Relaxed structures from a DFT study of the reaction Ge2H6(g) → GeH3* + GeH3* (dissociative adsorption; GeH3 goes to the Ge atom and GeH3 to the Si atom) at two neighbouring rebonded atoms at a step's foot (bare Si and bare Ge) on otherwise H-covered Si(001)-2×1 with rebonded SB steps

They can include metastable forms and reference structures, such as a clean host or a free molecule. Learned potentials proposed many of the starting structures, and made any amorphous part.

A slab (Ge3H96Si203), relaxed in r2SCAN+rVV10 with the first 128 atoms held:
302
Lattice="15.3748 0 0 0 30.7495 0 0 0 25" pbc="T T F"
H 1.922 0.789 6
H 5.766 0.789 6
H 9.609 0.789 6
H 13.453 0.789 6
H 1.922 3.055 6
H 5.766 3.055 6
H 9.609 3.055 6
H 13.453 3.055 6
H 1.922 4.633 6
H 5.766 4.633 6
H 9.609 4.633 6
H 13.453 4.633 6
H 1.922 6.899 6
H 5.766 6.899 6
H 9.609 6.899 6
H 13.453 6.899 6
H 1.922 8.476 6
H 5.766 8.476 6
H 9.609 8.476 6
H 13.453 8.476 6
H 1.922 10.742 6
H 5.766 10.742 6
H 9.609 10.742 6
H 13.453 10.742 6
H 1.922 12.32 6
H 5.766 12.32 6
H 9.609 12.32 6
H 13.453 12.32 6
H 1.922 14.586 6
H 5.766 14.586 6
H 9.609 14.586 6
H 13.453 14.586 6
H 1.922 16.164 6
H 5.766 16.164 6
H 9.609 16.164 6
H 13.453 16.164 6
H 1.922 18.43 6
H 5.766 18.43 6
H 9.609 18.43 6
H 13.453 18.43 6
H 1.922 20.007 6
H 5.766 20.007 6
H 9.609 20.007 6
H 13.453 20.007 6
H 1.922 22.273 6
H 5.766 22.273 6
H 9.609 22.273 6
H 13.453 22.273 6
H 1.922 23.851 6
H 5.766 23.851 6
H 9.609 23.851 6
H 13.453 23.851 6
H 1.922 26.117 6
H 5.766 26.117 6
H 9.609 26.117 6
H 13.453 26.117 6
H 1.922 27.695 6
H 5.766 27.695 6
H 9.609 27.695 6
H 13.453 27.695 6
H 1.922 29.961 6
H 5.766 29.961 6
H 9.609 29.961 6
H 13.453 29.961 6
Si 1.922 1.922 6.968
Si 5.766 1.922 6.968
Si 9.609 1.922 6.968
Si 13.453 1.922 6.968
Si 1.922 5.766 6.968
Si 5.766 5.766 6.968
Si 9.609 5.766 6.968
Si 13.453 5.766 6.968
Si 1.922 9.609 6.968
Si 5.766 9.609 6.968
Si 9.609 9.609 6.968
Si 13.453 9.609 6.968
Si 1.922 13.453 6.968
Si 5.766 13.453 6.968
Si 9.609 13.453 6.968
Si 13.453 13.453 6.968
Si 1.922 17.297 6.968
Si 5.766 17.297 6.968
Si 9.609 17.297 6.968
Si 13.453 17.297 6.968
Si 1.922 21.14 6.968
Si 5.766 21.14 6.968
Si 9.609 21.14 6.968
Si 13.453 21.14 6.968
Si 1.922 24.984 6.968
Si 5.766 24.984 6.968
Si 9.609 24.984 6.968
Si 13.453 24.984 6.968
Si 1.922 28.828 6.968
Si 5.766 28.828 6.968
Si 9.609 28.828 6.968
Si 13.453 28.828 6.968
Si 0 1.922 8.327
Si 3.844 1.922 8.327
Si 7.687 1.922 8.327
Si 11.531 1.922 8.327
Si 0 5.766 8.327
Si 3.844 5.766 8.327
Si 7.687 5.766 8.327
Si 11.531 5.766 8.327
Si 0 9.609 8.327
Si 3.844 9.609 8.327
Si 7.687 9.609 8.327
Si 11.531 9.609 8.327
Si 0 13.453 8.327
Si 3.844 13.453 8.327
Si 7.687 13.453 8.327
Si 11.531 13.453 8.327
Si 0 17.297 8.327
Si 3.844 17.297 8.327
Si 7.687 17.297 8.327
Si 11.531 17.297 8.327
Si 0 21.14 8.327
Si 3.844 21.14 8.327
Si 7.687 21.14 8.327
Si 11.531 21.14 8.327
Si 0 24.984 8.327
Si 3.844 24.984 8.327
Si 7.687 24.984 8.327
Si 11.531 24.984 8.327
Si 0 28.828 8.327
Si 3.844 28.828 8.327
Si 7.687 28.828 8.327
Si 11.531 28.828 8.327
Si 0 3.844 9.628
Si 3.842 3.843 9.629
Si 7.689 3.844 9.63
Si 11.532 3.844 9.629
Si 3.857 11.524 9.618
Si 7.686 11.528 9.618
Si 11.561 11.526 9.619
Si 15.338 11.527 9.623
Si 3.863 26.91 9.615
Si 7.668 26.911 9.615
Si 11.551 26.911 9.615
Si 15.355 26.911 9.615
Si 3.864 15.381 9.668
Si 7.666 15.381 9.667
Si 11.56 15.381 9.669
Si 15.345 15.38 9.668
Si 3.875 19.218 9.711
Si 7.654 19.219 9.71
Si 11.565 19.219 9.71
Si 15.341 19.219 9.71
Si 3.868 23.057 9.669
Si 7.662 23.057 9.668
Si 11.556 23.057 9.668
Si 15.35 23.057 9.668
Si 3.837 7.716 9.79
Si 7.692 7.715 9.788
Si 11.541 7.715 9.794
Si 15.365 7.718 9.797
Si -0.001 30.719 9.793
Si 3.845 30.719 9.794
Si 7.685 30.719 9.794
Si 11.533 30.719 9.794
Si 1.921 3.843 10.945
Si 5.765 3.839 10.941
Si 9.611 3.843 10.946
Si 13.454 3.844 10.944
Si 1.913 11.495 10.868
Si 9.623 11.504 10.883
Si 1.922 26.939 10.869
Si 9.609 26.94 10.868
Si 5.777 11.589 10.952
Si 13.443 11.563 10.988
Si 1.918 15.379 10.952
Si 9.612 15.384 10.951
Si 1.92 19.218 11.006
Si 9.609 19.222 11.004
Si 1.921 23.056 10.953
Si 9.609 23.058 10.951
Si 5.765 26.857 10.957
Si 13.453 26.857 10.957
Si 5.765 15.437 11.066
Si 13.453 15.416 11.08
Si 5.765 23.01 11.072
Si 13.453 23.009 11.072
Si 1.918 7.759 11.233
Si 5.765 7.758 11.225
Si 9.611 7.76 11.224
Si 5.765 19.22 11.173
Si 13.453 19.217 11.173
Si 1.922 30.678 11.234
Si 5.765 30.657 11.244
Si 9.609 30.677 11.232
Si 13.454 30.657 11.243
Si 13.453 7.802 11.26
Si 1.909 13.392 12.161
Si 9.654 13.407 12.171
Si 1.921 25.043 12.161
Si 9.609 25.044 12.16
Si 5.755 13.481 12.333
Si 1.919 17.268 12.303
Si 9.613 17.274 12.302
Si 1.921 21.167 12.303
Si 9.609 21.171 12.302
Si 5.765 24.967 12.338
Si 13.453 24.967 12.338
Si 1.921 2.009 12.428
Si 5.765 2.001 12.426
Si 9.61 2.006 12.426
Si 13.456 2 12.421
Si 1.919 5.678 12.428
Si 5.762 5.677 12.424
Si 9.615 5.682 12.43
Si 13.455 5.691 12.417
Si 13.428 13.464 12.355
Si 1.909 9.848 12.526
Si 9.742 9.831 12.522
Si 5.729 9.851 12.542
Si 1.922 28.587 12.525
Si 9.609 28.588 12.524
Si 13.382 9.882 12.604
Si 5.763 17.275 12.557
Si 13.451 17.271 12.552
Si 5.765 21.166 12.556
Si 13.452 21.165 12.554
Si 5.765 28.557 12.559
Si 13.453 28.557 12.558
Si 7.757 10.702 13.445
Si 7.76 13.197 13.536
Si 3.844 2.636 13.641
Si 7.686 2.635 13.639
Si 11.536 2.628 13.636
Si 15.373 2.638 13.641
Si 3.842 5.047 13.64
Si 7.686 5.045 13.633
Si 11.542 5.036 13.634
Si 15.369 5.049 13.639
Si 0.049 13.122 13.566
Si 3.774 13.142 13.564
Si 11.469 13.111 13.623
Si 0.062 25.303 13.567
Si 3.781 25.303 13.567
Si 7.75 25.305 13.566
Si 11.469 25.306 13.566
Si 3.806 10.647 13.734
Si 15.372 10.615 13.73
Si 0.023 27.802 13.736
Si 3.819 27.802 13.736
Si 7.711 27.803 13.736
Si 11.507 27.804 13.735
Si 0.112 17.178 13.803
Si 3.725 17.182 13.803
Si 7.804 17.192 13.8
Si 11.417 17.195 13.805
Si 0.115 21.256 13.803
Si 3.727 21.256 13.803
Si 7.803 21.261 13.802
Si 11.415 21.264 13.802
Ge 11.501 10.507 14.153
H 9.832 7.578 14.82
Si 0.703 15.059 14.896
Si 3.124 15.071 14.902
Si 8.425 15.096 14.912
Si 10.844 15.082 14.89
Si 0.711 23.369 14.9
Si 3.131 23.37 14.9
Si 8.399 23.373 14.901
Si 10.819 23.375 14.899
H 3.845 2.112 15.04
H 7.687 2.115 15.04
H 11.534 2.107 15.035
H 15.373 2.111 15.038
H 11.552 5.539 15.043
H 3.848 5.574 15.038
H 7.672 5.57 15.034
H 15.371 5.574 15.038
Si 0.712 19.216 14.979
Si 3.127 19.219 14.98
Si 8.405 19.227 14.981
Si 10.819 19.23 14.978
H 0.051 10.141 15.146
H 3.822 10.146 15.141
H 7.793 10.117 15.067
H 0.039 28.294 15.145
H 3.804 28.294 15.146
H 7.727 28.295 15.145
H 11.491 28.296 15.145
Ge 9.826 7.915 16.302
H 0.226 15.068 16.312
H 3.614 15.067 16.313
H 7.912 15.071 16.315
H 11.303 15.11 16.314
H 0.226 23.37 16.313
H 3.616 23.37 16.313
H 7.913 23.373 16.313
H 11.305 23.374 16.313
H 0.22 19.219 16.389
H 3.622 19.218 16.39
H 7.907 19.225 16.39
H 11.311 19.23 16.389
Ge 8.444 9.868 16.545
H 11.218 8.244 16.808
H 9.095 11.204 16.866
H 9.197 6.772 17.093
H 7.14 9.711 17.326

A slab (Ge3H96Si203), relaxed in r2SCAN+rVV10 with the first 128 atoms held:
302
Lattice="15.3748 0 0 0 30.7495 0 0 0 25" pbc="T T F"
H 1.922 0.789 6
H 5.766 0.789 6
H 9.609 0.789 6
H 13.453 0.789 6
H 1.922 3.055 6
H 5.766 3.055 6
H 9.609 3.055 6
H 13.453 3.055 6
H 1.922 4.633 6
H 5.766 4.633 6
H 9.609 4.633 6
H 13.453 4.633 6
H 1.922 6.899 6
H 5.766 6.899 6
H 9.609 6.899 6
H 13.453 6.899 6
H 1.922 8.476 6
H 5.766 8.476 6
H 9.609 8.476 6
H 13.453 8.476 6
H 1.922 10.742 6
H 5.766 10.742 6
H 9.609 10.742 6
H 13.453 10.742 6
H 1.922 12.32 6
H 5.766 12.32 6
H 9.609 12.32 6
H 13.453 12.32 6
H 1.922 14.586 6
H 5.766 14.586 6
H 9.609 14.586 6
H 13.453 14.586 6
H 1.922 16.164 6
H 5.766 16.164 6
H 9.609 16.164 6
H 13.453 16.164 6
H 1.922 18.43 6
H 5.766 18.43 6
H 9.609 18.43 6
H 13.453 18.43 6
H 1.922 20.007 6
H 5.766 20.007 6
H 9.609 20.007 6
H 13.453 20.007 6
H 1.922 22.273 6
H 5.766 22.273 6
H 9.609 22.273 6
H 13.453 22.273 6
H 1.922 23.851 6
H 5.766 23.851 6
H 9.609 23.851 6
H 13.453 23.851 6
H 1.922 26.117 6
H 5.766 26.117 6
H 9.609 26.117 6
H 13.453 26.117 6
H 1.922 27.695 6
H 5.766 27.695 6
H 9.609 27.695 6
H 13.453 27.695 6
H 1.922 29.961 6
H 5.766 29.961 6
H 9.609 29.961 6
H 13.453 29.961 6
Si 1.922 1.922 6.968
Si 5.766 1.922 6.968
Si 9.609 1.922 6.968
Si 13.453 1.922 6.968
Si 1.922 5.766 6.968
Si 5.766 5.766 6.968
Si 9.609 5.766 6.968
Si 13.453 5.766 6.968
Si 1.922 9.609 6.968
Si 5.766 9.609 6.968
Si 9.609 9.609 6.968
Si 13.453 9.609 6.968
Si 1.922 13.453 6.968
Si 5.766 13.453 6.968
Si 9.609 13.453 6.968
Si 13.453 13.453 6.968
Si 1.922 17.297 6.968
Si 5.766 17.297 6.968
Si 9.609 17.297 6.968
Si 13.453 17.297 6.968
Si 1.922 21.14 6.968
Si 5.766 21.14 6.968
Si 9.609 21.14 6.968
Si 13.453 21.14 6.968
Si 1.922 24.984 6.968
Si 5.766 24.984 6.968
Si 9.609 24.984 6.968
Si 13.453 24.984 6.968
Si 1.922 28.828 6.968
Si 5.766 28.828 6.968
Si 9.609 28.828 6.968
Si 13.453 28.828 6.968
Si 0 1.922 8.327
Si 3.844 1.922 8.327
Si 7.687 1.922 8.327
Si 11.531 1.922 8.327
Si 0 5.766 8.327
Si 3.844 5.766 8.327
Si 7.687 5.766 8.327
Si 11.531 5.766 8.327
Si 0 9.609 8.327
Si 3.844 9.609 8.327
Si 7.687 9.609 8.327
Si 11.531 9.609 8.327
Si 0 13.453 8.327
Si 3.844 13.453 8.327
Si 7.687 13.453 8.327
Si 11.531 13.453 8.327
Si 0 17.297 8.327
Si 3.844 17.297 8.327
Si 7.687 17.297 8.327
Si 11.531 17.297 8.327
Si 0 21.14 8.327
Si 3.844 21.14 8.327
Si 7.687 21.14 8.327
Si 11.531 21.14 8.327
Si 0 24.984 8.327
Si 3.844 24.984 8.327
Si 7.687 24.984 8.327
Si 11.531 24.984 8.327
Si 0 28.828 8.327
Si 3.844 28.828 8.327
Si 7.687 28.828 8.327
Si 11.531 28.828 8.327
Si -0.001 3.844 9.629
Si 3.842 3.844 9.63
Si 7.689 3.844 9.63
Si 11.532 3.844 9.629
Si 3.856 11.524 9.617
Si 7.687 11.528 9.618
Si 11.562 11.526 9.62
Si 15.339 11.527 9.622
Si 3.863 26.911 9.616
Si 7.668 26.911 9.615
Si 11.551 26.911 9.615
Si 15.355 26.911 9.615
Si 3.865 15.381 9.669
Si 7.666 15.38 9.668
Si 11.56 15.381 9.67
Si 15.346 15.38 9.669
Si 3.876 19.219 9.711
Si 7.654 19.219 9.71
Si 11.565 19.219 9.71
Si 15.341 19.219 9.71
Si 3.868 23.057 9.669
Si 7.662 23.057 9.668
Si 11.556 23.057 9.668
Si 15.35 23.057 9.668
Si 3.836 7.715 9.788
Si 7.692 7.715 9.787
Si 11.542 7.715 9.793
Si 15.366 7.717 9.795
Si 3.845 30.719 9.795
Si 7.686 30.719 9.795
Si 11.533 30.719 9.794
Si 15.372 30.719 9.794
Si 1.92 3.843 10.944
Si 5.765 3.84 10.942
Si 9.611 3.844 10.944
Si 13.453 3.846 10.945
Si 1.913 11.495 10.868
Si 9.624 11.501 10.886
Si 5.775 11.59 10.948
Si 1.922 26.94 10.869
Si 9.609 26.941 10.868
Si 13.445 11.563 10.986
Si 1.918 15.379 10.953
Si 9.612 15.382 10.954
Si 1.921 19.218 11.006
Si 9.609 19.222 11.004
Si 1.921 23.056 10.953
Si 9.609 23.058 10.951
Si 5.765 26.858 10.957
Si 13.453 26.858 10.957
Si 5.766 15.437 11.066
Si 13.453 15.415 11.08
Si 5.765 23.01 11.072
Si 13.453 23.01 11.072
Si 1.918 7.758 11.232
Si 5.764 7.755 11.221
Si 9.611 7.759 11.221
Si 5.765 19.221 11.173
Si 13.454 19.218 11.173
Si 1.921 30.679 11.234
Si 5.766 30.659 11.245
Si 9.609 30.68 11.234
Si 13.453 30.66 11.245
Si 13.456 7.799 11.256
Si 1.91 13.391 12.162
Si 9.656 13.403 12.174
Si 1.921 25.043 12.161
Si 9.609 25.045 12.16
Si 5.754 13.48 12.333
Si 1.919 17.268 12.303
Si 9.613 17.274 12.302
Si 1.921 21.167 12.303
Si 9.609 21.171 12.302
Si 5.765 24.967 12.338
Si 13.453 24.967 12.337
Si 1.92 2.01 12.428
Si 5.765 2.003 12.428
Si 9.611 2.011 12.429
Si 13.452 2.005 12.426
Si 1.919 5.678 12.427
Si 5.763 5.678 12.426
Si 9.613 5.683 12.422
Si 13.453 5.693 12.418
Si 13.429 13.462 12.354
Si 1.911 9.847 12.526
Si 5.725 9.848 12.531
Si 9.746 9.827 12.526
Si 1.921 28.588 12.525
Si 9.609 28.59 12.525
Si 13.388 9.878 12.597
Si 5.764 17.276 12.557
Si 13.452 17.271 12.552
Si 5.765 21.166 12.556
Si 13.453 21.165 12.554
Si 5.765 28.558 12.559
Si 13.453 28.559 12.559
Si 7.753 10.696 13.432
Si 7.759 13.195 13.535
Si 3.844 2.637 13.642
Si 7.687 2.64 13.641
Si 11.533 2.643 13.642
Si 15.372 2.64 13.641
Si 3.841 5.048 13.64
Si 7.69 5.052 13.634
Si 11.536 5.055 13.636
Si 15.368 5.051 13.639
Si 0.05 13.12 13.567
Si 3.774 13.141 13.565
Si 11.473 13.107 13.624
Si 0.062 25.303 13.567
Si 3.781 25.303 13.567
Si 7.75 25.305 13.566
Si 11.469 25.307 13.566
Si -0.001 10.613 13.727
Si 3.809 10.645 13.732
Si 0.023 27.802 13.736
Si 3.819 27.802 13.736
Si 7.711 27.803 13.736
Si 11.507 27.804 13.735
Si 0.112 17.178 13.803
Si 3.725 17.182 13.803
Si 7.805 17.195 13.801
Si 11.418 17.199 13.805
Si 0.115 21.256 13.803
Si 3.727 21.257 13.803
Si 7.803 21.262 13.802
Si 11.416 21.265 13.802
Ge 11.515 10.494 14.149
Si 0.704 15.059 14.896
Si 3.124 15.072 14.902
Si 8.426 15.097 14.909
Si 10.847 15.083 14.886
Si 0.711 23.369 14.9
Si 3.131 23.37 14.9
Si 8.399 23.374 14.9
Si 10.82 23.376 14.899
H -0.001 2.114 15.039
H 3.844 2.113 15.04
H 7.687 2.121 15.041
H 11.531 2.118 15.04
H 3.846 5.575 15.038
H 7.687 5.581 15.033
H 11.53 5.583 15.035
H 15.373 5.577 15.037
Si 0.712 19.216 14.979
Si 3.127 19.219 14.98
Si 8.405 19.229 14.982
Si 10.819 19.232 14.979
H 0.051 10.138 15.144
H 3.832 10.143 15.138
H 7.696 10.177 15.074
H 0.039 28.294 15.146
H 3.804 28.294 15.146
H 7.727 28.295 15.145
H 11.491 28.295 15.145
H 9.166 8.365 15.902
H 9.761 12.504 16.253
H 0.228 15.068 16.312
H 3.613 15.067 16.314
H 7.917 15.066 16.315
H 11.304 15.106 16.311
H 0.227 23.369 16.313
H 3.615 23.369 16.314
H 7.914 23.372 16.313
H 11.304 23.373 16.313
Ge 8.417 9.585 16.412
H 0.221 19.218 16.39
H 3.621 19.218 16.39
H 7.908 19.226 16.391
H 11.312 19.231 16.39
H 7.148 9.177 17.157
Ge 9.667 11.426 17.322
H 11.04 10.922 17.723
H 8.893 11.954 18.526

A slab (Ge3H96Si203), relaxed in r2SCAN+rVV10 with the first 128 atoms held:
302
Lattice="15.3748 0 0 0 30.7495 0 0 0 25" pbc="T T F"
H 1.922 0.789 6
H 5.766 0.789 6
H 9.609 0.789 6
H 13.453 0.789 6
H 1.922 3.055 6
H 5.766 3.055 6
H 9.609 3.055 6
H 13.453 3.055 6
H 1.922 4.633 6
H 5.766 4.633 6
H 9.609 4.633 6
H 13.453 4.633 6
H 1.922 6.899 6
H 5.766 6.899 6
H 9.609 6.899 6
H 13.453 6.899 6
H 1.922 8.476 6
H 5.766 8.476 6
H 9.609 8.476 6
H 13.453 8.476 6
H 1.922 10.742 6
H 5.766 10.742 6
H 9.609 10.742 6
H 13.453 10.742 6
H 1.922 12.32 6
H 5.766 12.32 6
H 9.609 12.32 6
H 13.453 12.32 6
H 1.922 14.586 6
H 5.766 14.586 6
H 9.609 14.586 6
H 13.453 14.586 6
H 1.922 16.164 6
H 5.766 16.164 6
H 9.609 16.164 6
H 13.453 16.164 6
H 1.922 18.43 6
H 5.766 18.43 6
H 9.609 18.43 6
H 13.453 18.43 6
H 1.922 20.007 6
H 5.766 20.007 6
H 9.609 20.007 6
H 13.453 20.007 6
H 1.922 22.273 6
H 5.766 22.273 6
H 9.609 22.273 6
H 13.453 22.273 6
H 1.922 23.851 6
H 5.766 23.851 6
H 9.609 23.851 6
H 13.453 23.851 6
H 1.922 26.117 6
H 5.766 26.117 6
H 9.609 26.117 6
H 13.453 26.117 6
H 1.922 27.695 6
H 5.766 27.695 6
H 9.609 27.695 6
H 13.453 27.695 6
H 1.922 29.961 6
H 5.766 29.961 6
H 9.609 29.961 6
H 13.453 29.961 6
Si 1.922 1.922 6.968
Si 5.766 1.922 6.968
Si 9.609 1.922 6.968
Si 13.453 1.922 6.968
Si 1.922 5.766 6.968
Si 5.766 5.766 6.968
Si 9.609 5.766 6.968
Si 13.453 5.766 6.968
Si 1.922 9.609 6.968
Si 5.766 9.609 6.968
Si 9.609 9.609 6.968
Si 13.453 9.609 6.968
Si 1.922 13.453 6.968
Si 5.766 13.453 6.968
Si 9.609 13.453 6.968
Si 13.453 13.453 6.968
Si 1.922 17.297 6.968
Si 5.766 17.297 6.968
Si 9.609 17.297 6.968
Si 13.453 17.297 6.968
Si 1.922 21.14 6.968
Si 5.766 21.14 6.968
Si 9.609 21.14 6.968
Si 13.453 21.14 6.968
Si 1.922 24.984 6.968
Si 5.766 24.984 6.968
Si 9.609 24.984 6.968
Si 13.453 24.984 6.968
Si 1.922 28.828 6.968
Si 5.766 28.828 6.968
Si 9.609 28.828 6.968
Si 13.453 28.828 6.968
Si 0 1.922 8.327
Si 3.844 1.922 8.327
Si 7.687 1.922 8.327
Si 11.531 1.922 8.327
Si 0 5.766 8.327
Si 3.844 5.766 8.327
Si 7.687 5.766 8.327
Si 11.531 5.766 8.327
Si 0 9.609 8.327
Si 3.844 9.609 8.327
Si 7.687 9.609 8.327
Si 11.531 9.609 8.327
Si 0 13.453 8.327
Si 3.844 13.453 8.327
Si 7.687 13.453 8.327
Si 11.531 13.453 8.327
Si 0 17.297 8.327
Si 3.844 17.297 8.327
Si 7.687 17.297 8.327
Si 11.531 17.297 8.327
Si 0 21.14 8.327
Si 3.844 21.14 8.327
Si 7.687 21.14 8.327
Si 11.531 21.14 8.327
Si 0 24.984 8.327
Si 3.844 24.984 8.327
Si 7.687 24.984 8.327
Si 11.531 24.984 8.327
Si 0 28.828 8.327
Si 3.844 28.828 8.327
Si 7.687 28.828 8.327
Si 11.531 28.828 8.327
Si -0.001 3.844 9.629
Si 3.843 3.844 9.63
Si 7.689 3.844 9.63
Si 11.533 3.843 9.629
Si 3.853 11.525 9.615
Si 7.686 11.528 9.619
Si 11.56 11.525 9.621
Si 15.335 11.527 9.622
Si 3.863 26.911 9.616
Si 7.668 26.911 9.616
Si 11.551 26.911 9.615
Si 15.355 26.911 9.615
Si 3.864 15.381 9.668
Si 7.667 15.38 9.668
Si 11.56 15.381 9.67
Si 15.343 15.38 9.668
Si 3.875 19.218 9.711
Si 7.655 19.219 9.71
Si 11.565 19.219 9.71
Si 15.341 19.219 9.71
Si 3.868 23.057 9.669
Si 7.662 23.057 9.668
Si 11.556 23.057 9.668
Si 15.35 23.057 9.668
Si 3.838 7.715 9.789
Si 7.693 7.716 9.787
Si 11.545 7.715 9.793
Si 15.366 7.717 9.795
Si 3.846 30.719 9.795
Si 7.686 30.719 9.795
Si 11.533 30.719 9.794
Si 15.373 30.719 9.794
Si 1.921 3.844 10.944
Si 5.766 3.841 10.943
Si 9.611 3.842 10.943
Si 13.453 3.846 10.945
Si 1.91 11.496 10.865
Si 9.621 11.498 10.891
Si 5.771 11.592 10.945
Si 1.922 26.94 10.869
Si 9.609 26.941 10.869
Si 13.443 11.562 10.989
Si 1.916 15.381 10.95
Si 9.613 15.38 10.953
Si 1.921 19.218 11.006
Si 9.609 19.221 11.004
Si 1.921 23.056 10.953
Si 9.609 23.058 10.952
Si 5.765 26.858 10.958
Si 13.453 26.858 10.958
Si 5.766 15.437 11.066
Si 13.452 15.413 11.082
Si 5.765 23.01 11.072
Si 13.453 23.009 11.072
Si 1.919 7.756 11.23
Si 5.766 7.758 11.224
Si 9.614 7.755 11.22
Si 5.765 19.221 11.173
Si 13.453 19.217 11.173
Si 1.922 30.679 11.234
Si 5.766 30.659 11.245
Si 9.61 30.68 11.234
Si 13.453 30.66 11.245
Si 13.458 7.801 11.258
Si 1.903 13.393 12.156
Si 9.659 13.403 12.177
Si 1.921 25.043 12.161
Si 9.609 25.045 12.161
Si 5.756 13.48 12.332
Si 1.918 17.268 12.304
Si 9.614 17.272 12.301
Si 1.921 21.167 12.304
Si 9.609 21.17 12.303
Si 5.765 24.967 12.338
Si 13.453 24.967 12.337
Si 1.921 2.01 12.429
Si 5.766 2.004 12.428
Si 9.612 2.01 12.429
Si 13.453 2.004 12.425
Si 1.919 5.679 12.428
Si 5.765 5.68 12.427
Si 9.616 5.68 12.422
Si 13.454 5.694 12.418
Si 13.423 13.461 12.358
Si 1.909 9.846 12.521
Si 9.772 9.817 12.529
Si 5.735 9.857 12.533
Si 1.922 28.588 12.525
Si 9.609 28.589 12.525
Si 13.384 9.879 12.6
Si 5.764 17.276 12.556
Si 13.45 17.27 12.552
Si 5.765 21.166 12.556
Si 13.452 21.165 12.554
Si 5.765 28.558 12.559
Si 13.453 28.559 12.559
Si 7.773 10.699 13.42
Si 7.761 13.194 13.536
Si 3.845 2.638 13.642
Si 7.688 2.64 13.641
Si 11.534 2.642 13.641
Si 15.372 2.64 13.641
Si 3.843 5.05 13.64
Si 7.692 5.052 13.635
Si 11.538 5.054 13.638
Si 15.369 5.051 13.639
Si 0.047 13.119 13.566
Si 3.769 13.144 13.555
Si 11.469 13.099 13.635
Si 0.062 25.303 13.567
Si 3.781 25.303 13.567
Si 7.749 25.305 13.566
Si 11.469 25.306 13.566
Si 0 10.613 13.726
Si 3.805 10.652 13.72
Si 0.023 27.802 13.736
Si 3.82 27.802 13.736
Si 7.711 27.803 13.736
Si 11.507 27.804 13.736
Si 0.111 17.177 13.803
Si 3.725 17.182 13.803
Si 7.804 17.193 13.798
Si 11.416 17.194 13.806
Si 0.114 21.256 13.803
Si 3.727 21.257 13.803
Si 7.803 21.261 13.802
Si 11.415 21.264 13.803
Ge 11.518 10.475 14.182
Si 0.702 15.057 14.895
Si 3.123 15.07 14.898
Si 8.426 15.097 14.91
Si 10.845 15.08 14.891
Si 0.711 23.369 14.9
Si 3.131 23.37 14.9
Si 8.399 23.373 14.9
Si 10.82 23.375 14.899
H 0 2.114 15.039
H 3.845 2.115 15.041
H 7.688 2.12 15.041
H 11.532 2.116 15.039
H -0.001 5.577 15.037
H 3.849 5.579 15.038
H 7.689 5.582 15.034
H 11.531 5.58 15.036
H 7.992 10.107 15.045
Si 0.712 19.216 14.979
Si 3.126 19.219 14.98
Si 8.405 19.227 14.981
Si 10.819 19.23 14.978
H 0.056 10.138 15.142
H 3.817 10.16 15.134
H 0.039 28.293 15.146
H 3.804 28.293 15.146
H 7.727 28.294 15.146
H 11.491 28.295 15.145
H 6.209 8.576 15.808
H 5.56 12.487 15.903
Ge 7.106 9.683 16.341
H 0.23 15.066 16.313
H 3.619 15.054 16.309
H 7.907 15.071 16.312
H 11.299 15.112 16.316
H 0.227 23.369 16.314
H 3.615 23.369 16.314
H 7.914 23.372 16.313
H 11.304 23.373 16.313
H 0.221 19.218 16.39
H 3.621 19.218 16.39
H 7.907 19.223 16.39
H 11.31 19.23 16.389
Ge 6.04 11.696 17.109
H 8.201 9.121 17.24
H 7.067 12.492 17.898
H 4.866 11.304 17.993
